Relaxed surfaces of Sc3TlN2 (P63/mmc)

Miller indices refer to the conventional cell with roughly a = 3.2 Å, c = 20.1 Å. A slab's termination, or an adsorbate's site, needn't be the most stable one. Unless it was free, the lattice is the bulk crystal's, which may come from another functional.

A (10-13) slab (16 N, 24 Sc and 8 Tl atoms), relaxed in r2SCAN with the first 21 atoms held:
48
Lattice="3.253 0 0 1.6265 21.6467 0 0 0 28.0636" pbc="T T F"
N 1.627 16.749 11.781
Tl 1.627 12.66 12.087
Sc 3.253 15.344 12.205
Sc 1.627 4.338 12.637
Sc 3.253 6.974 12.735
Sc 1.627 9.609 12.833
Sc 1.627 20.249 13.265
Tl 1.627 1.287 13.383
N 3.253 18.845 13.689
N 3.253 5.009 13.942
Sc 1.627 17.247 14.032
N 1.627 7.838 14.122
N 3.253 15.649 14.374
Tl 3.253 11.56 14.68
Sc 1.627 14.244 14.799
Sc 3.253 3.238 15.231
Sc 1.627 5.874 15.329
Sc 3.253 8.509 15.426
Sc 3.253 19.149 15.859
Tl 3.253 0.187 15.977
N 1.627 17.745 16.283
Sc 1.627 6.586 7.659
Tl 1.627 3.481 7.863
Sc 3.253 0.768 8.157
N 3.253 21.084 8.577
N 3.253 7.207 8.79
Sc 1.627 19.46 9.017
N 3.253 17.903 9.282
Sc 1.627 16.54 9.647
Sc 3.253 5.379 10.037
Sc 1.627 8.009 10.309
Tl 3.253 2.443 10.688
Sc 3.253 21.403 10.726
N 1.627 19.959 11.107
N 1.627 6.103 11.349
Sc 3.253 18.357 11.49
N 3.253 8.809 11.592
N 1.627 4.03 16.453
Sc 3.253 16.217 16.504
N 3.253 6.733 16.708
N 1.627 14.562 16.932
Sc 3.253 13.238 17.351
Tl 1.627 10.544 17.51
Sc 3.253 4.817 17.741
Sc 1.627 7.461 18.035
N 1.627 5.54 19.244
Tl 3.253 9.145 20.291
Sc 3.253 6.102 20.4

A (10-14) slab (20 N, 30 Sc and 10 Tl atoms), relaxed in r2SCAN with the first 36 atoms held:
60
Lattice="3.253 0 0 0 22.894 0 0 0 30.4313" pbc="T T F"
N 1.627 9.375 11.8
Sc 0 4.679 12.381
Sc 1.627 21.804 12.355
N 0 20.36 12.617
Tl 0 1.563 12.776
Sc 1.627 7.287 12.776
Tl 0 13.01 12.776
Sc 1.627 18.734 12.776
N 0 17.108 12.936
Sc 0 9.895 13.172
Sc 1.627 15.664 13.198
N 1.627 5.199 13.753
N 0 7.989 14.252
Sc 1.627 3.293 14.833
Sc 0 20.417 14.807
N 1.627 18.973 15.069
Tl 1.627 0.177 15.229
Sc 0 5.9 15.229
Tl 1.627 11.624 15.229
Sc 0 17.347 15.229
N 1.627 15.721 15.388
Sc 1.627 8.508 15.624
Sc 0 14.277 15.65
N 0 3.812 16.205
N 1.627 6.602 16.704
Sc 0 1.906 17.285
Sc 1.627 19.03 17.259
N 0 17.587 17.522
Sc 1.627 4.514 17.681
Tl 0 10.237 17.681
Sc 1.627 15.961 17.681
Tl 0 21.684 17.681
N 0 14.334 17.84
Sc 0 7.121 18.077
Sc 1.627 12.891 18.103
N 1.627 2.425 18.658
Sc 1.627 1.654 7.525
Tl 0 4.386 7.579
Sc 0 7.511 7.689
N 0 0.293 7.793
N 0 19.952 8.139
Sc 1.627 21.523 8.051
Sc 1.627 18.545 8.328
N 1.627 7.995 8.879
Sc 1.627 6.049 9.926
Sc 0 0.356 9.976
Tl 1.627 3.03 10.235
N 1.627 21.781 10.186
Sc 0 20.133 10.374
Sc 0 8.658 10.48
N 1.627 18.509 10.494
Sc 0 17.06 10.713
N 0 6.613 11.3
N 0 5.152 19.138
Sc 0 3.116 19.969
Tl 1.627 8.788 20.359
Sc 1.627 5.716 20.531
N 1.627 3.718 21.551
Sc 0 4.163 22.752
Tl 0 7.19 22.973

A (10-14) slab (20 N, 30 Sc and 10 Tl atoms), relaxed in r2SCAN:
60
Lattice="3.253 0 0 0 22.894 0 0 0 26.6626" pbc="T T F"
N 1.627 9.106 7.651
Sc 0 4.468 8.137
Tl 0 1.478 8.246
Tl 0 13.164 8.199
Sc 1.627 21.769 8.171
Sc 1.627 7.302 8.376
Sc 0 9.948 8.386
N 0 20.417 8.471
Sc 1.627 18.794 8.698
N 0 17.259 8.753
Sc 1.627 15.84 8.855
N 1.627 5.037 9.365
N 0 7.848 9.835
Sc 1.627 3.186 10.549
Tl 1.627 11.661 10.648
Sc 0 20.495 10.656
Sc 0 5.836 10.849
Tl 1.627 0.216 10.906
N 1.627 19.03 10.856
N 1.627 15.786 11.04
Sc 0 17.394 10.995
Sc 1.627 8.5 11.103
Sc 0 14.33 11.221
N 0 3.759 11.888
N 1.627 6.591 12.282
Sc 0 1.875 13.039
Sc 1.627 19.045 13.066
Tl 0 10.226 13.161
Sc 1.627 4.514 13.331
Sc 1.627 15.961 13.331
N 0 17.59 13.251
N 0 14.331 13.412
Tl 0 21.695 13.501
Sc 0 7.152 13.623
Sc 1.627 12.876 13.597
N 1.627 2.436 14.381
N 0 5.268 14.775
Sc 0 17.591 15.442
Sc 1.627 0.527 15.56
N 1.627 16.135 15.623
Sc 0 14.527 15.668
Sc 0 3.191 15.813
Tl 1.627 8.811 15.757
N 1.627 12.891 15.807
Sc 0 11.426 16.007
Tl 1.627 20.26 16.014
Sc 1.627 5.842 16.113
N 0 1.179 16.828
N 1.627 3.991 17.297
Sc 1.627 16.081 17.808
N 0 14.663 17.91
Sc 1.627 13.127 17.965
N 0 11.504 18.192
Sc 1.627 1.725 18.286
Sc 0 21.973 18.277
Tl 0 7.549 18.417
Sc 0 4.559 18.526
Sc 1.627 10.152 18.492
Tl 0 18.757 18.464
N 1.627 22.815 19.011
